Relaxed surfaces of CsSn4Ni20Te8 (P4/mmm)

Miller indices refer to the conventional cell with roughly a = 7.5 Å, c = 12.2 Å. A slab's termination, or an adsorbate's site, needn't be the most stable one. Unless it was free, the lattice is the bulk crystal's, which may come from another functional.

A (001) slab (2 Cs, 40 Ni, 8 Sn and 16 Te atoms, net moment 3.1 μB), relaxed in r2SCAN+rVV10:
66
Lattice="7.4975 0 0 0 14.995 0 0 0 28.4884" pbc="T T F"
Cs 0 0 8.357
Te 1.898 1.925 10.835
Te 5.6 1.925 10.835
Te 1.874 5.65 10.847
Te 5.623 5.65 10.847
Te 1.874 9.345 10.847
Te 5.623 9.345 10.847
Te 1.898 13.07 10.835
Te 5.6 13.07 10.835
Ni 1.871 0 12.421
Ni 5.627 0 12.421
Ni 0 1.889 12.438
Ni 0 13.106 12.438
Ni 3.749 1.889 12.466
Ni 1.872 3.78 12.472
Ni 5.625 3.78 12.472
Ni 0 5.643 12.478
Ni 3.749 5.642 12.478
Ni 1.872 7.497 12.495
Ni 5.625 7.497 12.495
Ni 0 9.352 12.478
Ni 3.749 9.353 12.478
Ni 1.872 11.215 12.472
Ni 5.625 11.215 12.472
Ni 3.749 13.106 12.466
Sn 0 0 14.203
Sn 3.749 0 14.21
Ni 1.872 1.872 14.224
Ni 5.625 1.872 14.224
Sn 0 3.749 14.244
Sn 3.749 3.749 14.244
Sn 0 11.246 14.244
Sn 3.749 11.246 14.244
Ni 1.872 13.123 14.224
Ni 5.625 13.123 14.224
Ni 1.872 5.625 14.264
Ni 5.625 5.625 14.264
Sn 0 7.497 14.285
Sn 3.749 7.497 14.279
Ni 1.872 9.37 14.264
Ni 5.625 9.37 14.264
Ni 1.872 0 15.994
Ni 5.625 0 15.994
Ni 0 1.855 16.01
Ni 3.749 1.855 16.011
Ni 1.872 3.718 16.017
Ni 5.625 3.718 16.017
Ni 3.749 5.609 16.023
Ni 3.749 9.386 16.023
Ni 1.872 11.277 16.017
Ni 5.625 11.277 16.017
Ni 0 13.14 16.01
Ni 3.749 13.14 16.011
Ni 0 5.609 16.05
Ni 1.871 7.497 16.068
Ni 5.627 7.497 16.068
Ni 0 9.386 16.05
Te 1.874 1.848 17.641
Te 5.623 1.848 17.641
Te 1.874 13.147 17.641
Te 5.623 13.147 17.641
Te 1.898 5.573 17.653
Te 5.6 5.573 17.653
Te 1.898 9.422 17.653
Te 5.6 9.422 17.653
Cs 0 7.497 20.132

A (101) slab (2 Cs, 40 Ni, 8 Sn and 16 Te atoms, net moment 5.2 μB), relaxed in r2SCAN+rVV10 with the first 22 atoms held:
66
Lattice="7.4975 0 0 0 14.2417 0 0 0 30.2543" pbc="T T F"
Ni 0 5.808 12.974
Ni 3.749 5.827 12.985
Ni 1.871 9.827 13.253
Ni 5.626 9.827 13.253
Ni 1.871 7.332 13.918
Ni 5.627 7.332 13.918
Ni 1.871 4.823 14.564
Ni 5.627 4.823 14.564
Ni 3.749 8.838 14.85
Ni 0 8.857 14.862
Te 1.894 2.457 15.327
Te 5.604 2.457 15.327
Sn 0 6.348 15.508
Sn 3.749 6.348 15.508
Te 1.894 10.238 15.69
Te 5.604 10.238 15.69
Ni 0 3.838 16.155
Ni 3.749 3.857 16.167
Ni 1.871 7.872 16.452
Ni 5.627 7.872 16.452
Ni 1.871 5.363 17.099
Ni 5.627 5.363 17.099
Ni 1.871 8.978 8.502
Ni 5.626 8.978 8.502
Te 1.875 6.553 8.842
Te 5.622 6.553 8.842
Sn 0 10.465 8.915
Sn 3.749 10.461 8.903
Ni 0 7.886 9.78
Ni 3.749 7.892 9.778
Ni 1.876 11.46 10.075
Ni 5.621 11.46 10.075
Ni 1.869 9.222 10.851
Ni 5.628 9.222 10.851
Ni 1.873 6.776 11.339
Ni 5.625 6.776 11.339
Ni 0 10.784 11.609
Ni 3.749 10.76 11.592
Cs 0 1.188 12.119
Te 1.894 4.439 12.106
Te 5.603 4.439 12.106
Sn 0 8.285 12.343
Sn 3.749 8.285 12.337
Te 1.897 12.193 12.411
Te 5.601 12.193 12.411
Ni 1.855 2.826 17.77
Ni 5.642 2.826 17.77
Ni 0 6.91 18.032
Ni 3.749 6.919 18.016
Sn 0 4.436 18.626
Sn 3.749 4.462 18.598
Cs 0 11.596 18.784
Te 1.882 8.215 18.962
Te 5.615 8.215 18.962
Te 1.826 0.7 19.189
Te 5.671 0.7 19.189
Ni 3.749 2.073 19.294
Ni 0 2.188 19.678
Ni 1.86 5.869 19.697
Ni 5.638 5.869 19.697
Ni 1.968 3.431 20.174
Ni 5.53 3.431 20.174
Ni 0 4.333 21.11
Ni 3.749 4.774 21.06
Te 1.802 5.498 22.198
Te 5.695 5.498 22.198

A (101) slab (3 Cs, 60 Ni, 12 Sn and 24 Te atoms, net moment 6.6 μB), relaxed in r2SCAN+rVV10 with the first 23 atoms held:
99
Lattice="7.4975 0 0 0 14.2417 0 0 0 36.6287" pbc="T T F"
Ni 0 3.838 16.155
Ni 3.749 3.857 16.167
Ni 1.871 7.872 16.452
Ni 5.627 7.872 16.452
Ni 1.871 5.363 17.099
Ni 5.627 5.363 17.099
Ni 1.871 2.868 17.763
Ni 5.626 2.868 17.763
Ni 0 6.887 18.043
Ni 3.749 6.868 18.032
Te 1.894 0.504 18.481
Te 5.604 0.504 18.481
Sn 0 4.374 18.696
Sn 3.749 4.374 18.696
Cs 0 11.495 18.696
Te 1.894 8.244 18.91
Te 5.604 8.244 18.91
Ni 0 1.861 19.348
Ni 3.749 1.88 19.36
Ni 1.871 5.88 19.628
Ni 5.626 5.88 19.628
Ni 1.871 3.385 20.292
Ni 5.627 3.385 20.292
Ni 1.869 9.133 8.582
Ni 5.628 9.133 8.582
Te 1.874 6.701 8.862
Te 5.623 6.701 8.862
Sn 0 10.618 9.017
Sn 3.749 10.607 9.006
Ni 0 8.014 9.832
Ni 3.749 8.018 9.826
Ni 1.877 11.573 10.203
Ni 5.62 11.573 10.203
Ni 1.869 9.32 10.935
Ni 5.629 9.32 10.935
Ni 1.87 6.857 11.363
Ni 5.627 6.857 11.363
Ni 3.749 10.848 11.707
Ni 0 10.872 11.721
Cs 0 1.242 12.046
Te 1.894 4.497 12.079
Te 5.603 4.497 12.079
Sn 3.749 8.349 12.39
Sn 0 8.351 12.402
Te 1.897 12.276 12.547
Te 5.601 12.276 12.547
Ni 0 5.839 12.969
Ni 3.749 5.858 12.98
Ni 1.872 9.901 13.343
Ni 5.625 9.901 13.343
Ni 1.872 7.359 13.938
Ni 5.626 7.359 13.938
Ni 1.871 4.841 14.55
Ni 5.626 4.841 14.55
Ni 0 8.889 14.922
Ni 3.749 8.861 14.901
Te 1.886 2.471 15.302
Te 5.611 2.471 15.302
Sn 3.749 6.349 15.51
Sn 0 6.351 15.509
Te 1.903 10.259 15.77
Te 5.595 10.259 15.77
Ni 1.87 0.855 20.93
Ni 5.628 0.855 20.93
Ni 0 4.92 21.232
Ni 3.749 4.911 21.228
Te 1.89 12.705 21.74
Te 5.607 12.705 21.74
Sn 0 2.415 21.865
Sn 3.749 2.419 21.868
Te 1.885 6.308 22.073
Te 5.612 6.308 22.073
Ni 0 14.129 22.477
Ni 3.749 14.148 22.474
Ni 1.867 3.951 22.838
Ni 5.63 3.951 22.838
Ni 1.869 1.453 23.421
Ni 5.628 1.453 23.421
Ni 1.865 13.141 24.154
Ni 5.632 13.141 24.154
Ni 0 2.988 24.397
Ni 3.749 2.996 24.385
Sn 0 0.499 24.944
Sn 3.749 0.53 24.919
Cs 0 7.687 25.162
Te 1.882 4.297 25.336
Te 5.616 4.297 25.336
Te 1.821 11.04 25.586
Te 5.677 11.04 25.586
Ni 3.749 12.411 25.733
Ni 1.851 1.947 26.036
Ni 5.647 1.947 26.036
Ni 0 12.535 26.105
Ni 1.965 13.782 26.543
Ni 5.533 13.782 26.543
Ni 0 0.506 27.431
Ni 3.749 0.907 27.379
Te 1.815 1.595 28.556
Te 5.682 1.595 28.556

A (100) slab (2 Cs, 40 Ni, 8 Sn and 16 Te atoms, net moment 4.8 μB), relaxed in r2SCAN+rVV10 with the first 33 atoms held:
66
Lattice="7.4975 0 0 0 12.1084 0 0 0 29.5202" pbc="T T F"
Sn 0 0 11.939
Sn 3.749 0 11.939
Ni 1.871 1.793 11.939
Ni 5.627 1.793 11.939
Cs 0 6.054 11.939
Ni 1.871 10.315 11.939
Ni 5.627 10.315 11.939
Ni 1.871 0 13.809
Ni 5.627 0 13.809
Ni 0 1.793 13.809
Ni 3.749 1.771 13.81
Te 1.894 3.404 13.833
Te 5.604 3.404 13.833
Te 1.894 8.705 13.833
Te 5.604 8.705 13.833
Ni 0 10.315 13.809
Ni 3.749 10.337 13.81
Sn 0 0 15.687
Sn 3.749 0 15.687
Ni 1.871 1.771 15.687
Ni 5.626 1.771 15.687
Ni 1.871 10.337 15.687
Ni 5.626 10.337 15.687
Te 1.894 3.404 17.542
Te 5.604 3.404 17.542
Te 1.894 8.705 17.542
Te 5.604 8.705 17.542
Ni 1.871 0 17.566
Ni 5.627 0 17.566
Ni 0 1.793 17.566
Ni 3.749 1.771 17.565
Ni 0 10.315 17.566
Ni 3.749 10.337 17.565
Sn 0 0 7.922
Sn 3.749 0 7.903
Ni 1.874 1.472 8.344
Ni 5.624 1.472 8.344
Ni 1.874 10.637 8.344
Ni 5.624 10.637 8.344
Te 1.888 3.337 9.926
Te 5.609 3.337 9.926
Te 1.888 8.771 9.926
Te 5.609 8.771 9.926
Ni 0 1.723 10.016
Ni 3.749 1.702 10.009
Ni 0 10.385 10.016
Ni 3.749 10.406 10.009
Ni 1.871 0 10.194
Ni 5.627 0 10.194
Sn 3.749 0 19.324
Sn 0 0 19.351
Ni 1.854 1.823 19.466
Ni 5.643 1.823 19.466
Ni 1.854 10.286 19.466
Ni 5.643 10.286 19.466
Cs 0 6.054 20.014
Ni 1.977 0 21.18
Ni 5.521 0 21.18
Ni 3.749 1.663 21.161
Ni 3.749 10.445 21.161
Ni 0 1.292 21.458
Ni 0 10.816 21.458
Te 1.803 2.855 21.805
Te 5.694 2.855 21.805
Te 1.803 9.253 21.805
Te 5.694 9.253 21.805

A (001) slab (1 Cs, 20 Ni, 4 Sn and 8 Te atoms, net moment 1.2 μB), relaxed in r2SCAN+rVV10 with the first 20 atoms held:
33
Lattice="7.4975 0 0 0 7.4975 0 0 0 25.8377" pbc="T T F"
Sn 0 0 11.594
Sn 3.749 0 11.594
Ni 1.871 1.871 11.594
Ni 5.627 1.871 11.594
Sn 0 3.749 11.594
Sn 3.749 3.749 11.594
Ni 1.871 5.627 11.594
Ni 5.627 5.627 11.594
Ni 1.871 0 13.387
Ni 5.627 0 13.387
Ni 0 1.871 13.387
Ni 3.749 1.871 13.364
Ni 1.871 3.749 13.364
Ni 5.626 3.749 13.364
Ni 0 5.627 13.387
Ni 3.749 5.626 13.364
Te 1.894 1.894 14.997
Te 5.604 1.894 14.997
Te 1.894 5.604 14.997
Te 5.604 5.604 14.997
Te 1.875 1.875 8.183
Te 5.623 1.875 8.183
Te 1.875 5.623 8.183
Te 5.623 5.623 8.183
Ni 1.875 0 9.81
Ni 5.622 0 9.81
Ni 0 1.875 9.81
Ni 3.749 1.875 9.812
Ni 1.875 3.749 9.812
Ni 5.623 3.749 9.812
Ni 0 5.622 9.81
Ni 3.749 5.623 9.812
Cs 0 0 17.412

A (201) slab (3 Cs, 60 Ni, 12 Sn and 24 Te atoms, net moment 2 μB), relaxed in r2SCAN+rVV10 with the first 37 atoms held:
99
Lattice="7.4975 0 0 0 25.3508 0 0 0 28.1772" pbc="T T F"
Sn 0 10.458 12.301
Sn 3.749 10.458 12.301
Sn 0 23.133 12.301
Sn 3.749 23.133 12.301
Ni 1.871 12.15 12.825
Ni 5.626 12.15 12.825
Ni 1.871 24.846 12.832
Ni 5.627 24.846 12.832
Te 1.894 6.658 13.067
Te 5.604 6.658 13.067
Te 1.894 19.322 13.104
Te 5.604 19.322 13.104
Ni 0 8.19 13.565
Ni 3.749 8.211 13.571
Ni 0 20.867 13.558
Ni 3.749 20.888 13.565
Cs 0 3.566 14.092
Ni 1.871 9.903 14.096
Ni 5.627 9.903 14.096
Ni 1.871 22.58 14.088
Ni 5.627 22.58 14.088
Ni 0 11.615 14.626
Ni 3.749 11.594 14.619
Ni 0 24.293 14.619
Ni 3.749 24.272 14.612
Te 1.894 0.474 15.117
Te 5.604 0.474 15.117
Te 1.894 13.161 15.08
Te 5.604 13.161 15.08
Ni 1.871 7.636 15.352
Ni 5.627 7.636 15.352
Ni 1.871 20.333 15.359
Ni 5.626 20.333 15.359
Sn 0 9.349 15.882
Sn 3.749 9.349 15.882
Sn 0 22.025 15.882
Sn 3.749 22.025 15.882
Ni 1.874 10.156 8.429
Ni 5.624 10.156 8.429
Sn 0 11.702 8.444
Sn 3.749 11.701 8.449
Te 1.8 21.103 9.181
Te 5.698 21.103 9.181
Ni 1.873 12.958 9.334
Ni 5.624 12.958 9.334
Te 1.874 7.895 9.385
Te 5.623 7.895 9.385
Ni 0 9.428 9.933
Ni 3.749 9.427 9.934
Ni 0 22.547 9.903
Ni 3.749 22.129 10.057
Cs 0 17.717 10.172
Ni 1.875 10.984 10.636
Ni 5.623 10.984 10.636
Ni 1.959 23.69 10.598
Ni 5.538 23.69 10.598
Ni 0 25.032 10.721
Te 1.796 1.275 11.014
Te 5.702 1.275 11.014
Ni 0 12.679 10.977
Ni 3.749 12.679 10.977
Ni 3.749 25.278 11.083
Te 1.877 14.255 11.417
Te 5.62 14.255 11.417
Ni 1.872 8.734 11.744
Ni 5.626 8.734 11.744
Ni 1.864 21.416 11.71
Ni 5.634 21.416 11.71
Ni 1.871 11.094 16.434
Ni 5.627 11.094 16.434
Ni 1.872 23.729 16.452
Ni 5.626 23.729 16.452
Te 1.886 5.586 16.834
Te 5.612 5.586 16.834
Ni 0 7.156 17.234
Ni 3.749 7.169 17.241
Te 1.891 18.638 17.21
Te 5.606 18.638 17.21
Ni 1.873 8.85 17.548
Ni 5.625 8.85 17.548
Ni 0 20.106 17.5
Ni 3.749 20.135 17.541
Ni 1.869 21.505 17.583
Ni 5.628 21.505 17.583
Cs 0 15.288 17.701
Ni 0 10.429 18.235
Ni 3.749 10.421 18.233
Ni 0 22.718 18.283
Ni 3.749 22.703 18.289
Te 1.881 11.961 18.796
Te 5.616 11.961 18.796
Ni 1.874 6.91 18.895
Ni 5.624 6.91 18.895
Te 1.878 24.065 18.931
Te 5.62 24.065 18.931
Ni 1.874 9.705 19.748
Ni 5.624 9.705 19.748
Sn 0 8.174 19.757
Sn 3.749 8.173 19.764

A (102) slab (3 Cs, 60 Ni, 12 Sn and 24 Te atoms, net moment 5.7 μB), relaxed in r2SCAN+rVV10 with the first 60 atoms held:
99
Lattice="7.4975 0 0 0 19.2734 0 0 0 33.427" pbc="T T F"
Te 1.894 17.435 12.9
Te 5.604 17.435 12.9
Ni 1.871 0.647 12.963
Ni 5.627 0.647 12.963
Ni 1.871 3.229 13.183
Ni 5.627 3.229 13.183
Ni 1.871 5.803 13.381
Ni 5.626 5.803 13.381
Te 1.894 8.272 13.486
Te 5.604 8.272 13.486
Ni 0 18.465 14.139
Ni 3.749 18.479 14.156
Sn 0 1.774 14.358
Sn 3.749 1.774 14.358
Cs 0 11.411 14.358
Ni 3.749 4.342 14.561
Ni 0 4.356 14.578
Te 1.894 14.549 15.231
Te 5.604 14.549 15.231
Ni 1.871 17.018 15.336
Ni 5.626 17.018 15.336
Ni 1.871 0.319 15.533
Ni 5.627 0.319 15.533
Ni 1.871 2.9 15.753
Ni 5.627 2.9 15.753
Te 1.894 5.386 15.816
Te 5.604 5.386 15.816
Ni 0 15.543 16.498
Ni 3.749 15.557 16.515
Sn 0 18.131 16.713
Sn 3.749 18.131 16.713
Ni 0 1.445 16.929
Ni 3.749 1.431 16.912
Te 1.894 11.602 17.611
Te 5.604 11.602 17.611
Ni 1.871 14.088 17.674
Ni 5.627 14.088 17.674
Ni 1.871 16.669 17.893
Ni 5.627 16.669 17.893
Ni 1.871 19.243 18.091
Ni 5.626 19.243 18.091
Te 1.894 2.439 18.196
Te 5.604 2.439 18.196
Ni 0 12.632 18.849
Ni 3.749 12.646 18.866
Cs 0 5.577 19.069
Sn 0 15.214 19.069
Sn 3.749 15.214 19.069
Ni 0 17.796 19.288
Ni 3.749 17.782 19.271
Te 1.894 8.716 19.941
Te 5.604 8.716 19.941
Ni 1.871 11.185 20.046
Ni 5.626 11.185 20.046
Ni 1.871 13.759 20.244
Ni 5.627 13.759 20.244
Ni 1.871 16.34 20.464
Ni 5.627 16.34 20.464
Te 1.894 18.826 20.527
Te 5.604 18.826 20.527
Te 1.875 4.263 8.147
Te 5.622 4.263 8.147
Ni 1.871 6.663 8.669
Ni 5.626 6.663 8.669
Ni 0 5.193 9.479
Ni 3.749 5.199 9.479
Sn 0 7.915 9.586
Sn 3.749 7.914 9.575
Cs 0 17.319 9.726
Te 1.897 1.11 10.498
Te 5.601 1.11 10.498
Ni 1.871 3.572 10.558
Ni 5.626 3.572 10.558
Ni 1.869 6.047 10.942
Ni 5.628 6.047 10.942
Ni 1.876 8.418 11.034
Ni 5.621 8.418 11.034
Ni 0 2.081 11.781
Ni 3.749 2.099 11.799
Sn 0 4.639 12.008
Sn 3.749 4.643 12.002
Ni 0 7.248 12.211
Ni 3.749 7.233 12.192
Ni 0 9.77 21.045
Ni 3.749 9.784 21.174
Sn 0 12.335 21.355
Sn 3.749 12.319 21.41
Ni 0 14.873 21.609
Ni 3.749 14.852 21.611
Ni 1.81 10.764 22.383
Ni 5.688 10.764 22.383
Ni 1.854 13.269 22.84
Ni 5.643 13.269 22.84
Te 1.878 15.737 22.937
Te 5.62 15.737 22.937
Ni 3.749 11.141 23.602
Ni 0 11.538 23.699
Te 1.951 11.968 24.992
Te 5.547 11.968 24.992

A (103) slab (3 Cs, 60 Ni, 12 Sn and 24 Te atoms, net moment 3.7 μB), relaxed in r2SCAN+rVV10 with the first 55 atoms held:
99
Lattice="7.4975 0 0 0 25.5446 0 0 0 31.2398" pbc="T T F"
Ni 3.749 4.931 12.735
Ni 0 4.942 12.755
Ni 1.871 0.785 12.956
Ni 5.627 0.785 12.956
Ni 0 22.185 13.151
Ni 3.749 22.195 13.171
Te 1.894 18.135 13.502
Te 5.604 18.135 13.502
Ni 1.871 3.278 13.625
Ni 5.626 3.278 13.625
Sn 0 24.682 13.843
Sn 3.749 24.682 13.843
Ni 1.871 20.542 14.061
Ni 5.626 20.542 14.061
Te 1.894 5.685 14.184
Te 5.604 5.685 14.184
Ni 0 1.635 14.535
Ni 3.749 1.625 14.515
Ni 1.871 23.035 14.73
Ni 5.627 23.035 14.73
Ni 0 18.878 14.931
Ni 3.749 18.889 14.951
Te 1.894 14.8 15.298
Te 5.604 14.8 15.298
Ni 1.871 25.532 15.422
Ni 5.627 25.532 15.422
Cs 0 8.609 15.62
Sn 0 21.381 15.62
Sn 3.749 21.381 15.62
Ni 1.871 17.231 15.818
Ni 5.627 17.231 15.818
Te 1.894 2.419 15.942
Te 5.604 2.419 15.942
Ni 0 23.885 16.308
Ni 3.749 23.874 16.289
Ni 1.871 19.728 16.51
Ni 5.627 19.728 16.51
Ni 0 15.584 16.705
Ni 3.749 15.594 16.724
Te 1.894 11.533 17.056
Te 5.604 11.533 17.056
Ni 1.871 22.221 17.179
Ni 5.626 22.221 17.179
Sn 0 18.081 17.397
Sn 3.749 18.081 17.397
Ni 1.871 13.94 17.614
Ni 5.626 13.94 17.614
Te 1.894 24.628 17.738
Te 5.604 24.628 17.738
Ni 0 20.578 18.089
Ni 3.749 20.568 18.069
Ni 1.871 16.434 18.284
Ni 5.627 16.434 18.284
Ni 0 12.276 18.485
Ni 3.749 12.287 18.504
Te 1.875 2.768 8.204
Te 5.622 2.768 8.204
Cs 0 21.954 8.638
Ni 1.871 5.028 9.166
Ni 5.627 5.028 9.166
Ni 0 3.434 9.688
Ni 3.749 3.439 9.687
Te 1.901 24.777 9.92
Te 5.596 24.777 9.92
Sn 0 6.092 10.294
Sn 3.749 6.091 10.284
Ni 1.871 1.635 10.444
Ni 5.626 1.635 10.444
Ni 1.87 3.993 11.281
Ni 5.628 3.993 11.281
Ni 0 25.48 11.363
Ni 3.749 25.497 11.391
Te 1.895 21.42 11.74
Te 5.602 21.42 11.74
Ni 1.876 6.306 11.807
Ni 5.622 6.306 11.807
Sn 0 2.405 12.064
Sn 3.749 2.412 12.059
Cs 0 15.243 12.211
Ni 1.869 23.852 12.247
Ni 5.629 23.852 12.247
Ni 1.875 18.892 19.002
Ni 5.623 18.892 19.002
Sn 0 14.793 19.126
Sn 3.749 14.789 19.145
Te 1.88 21.315 19.516
Te 5.617 21.315 19.516
Ni 1.864 13.067 19.813
Ni 5.633 13.067 19.813
Ni 0 17.244 19.831
Ni 3.749 17.241 19.829
Ni 1.866 15.433 20.732
Ni 5.631 15.433 20.732
Ni 3.749 13.261 21.131
Ni 0 13.335 21.157
Te 1.876 17.828 21.311
Te 5.622 17.828 21.311
Te 1.889 13.744 22.585
Te 5.609 13.744 22.585
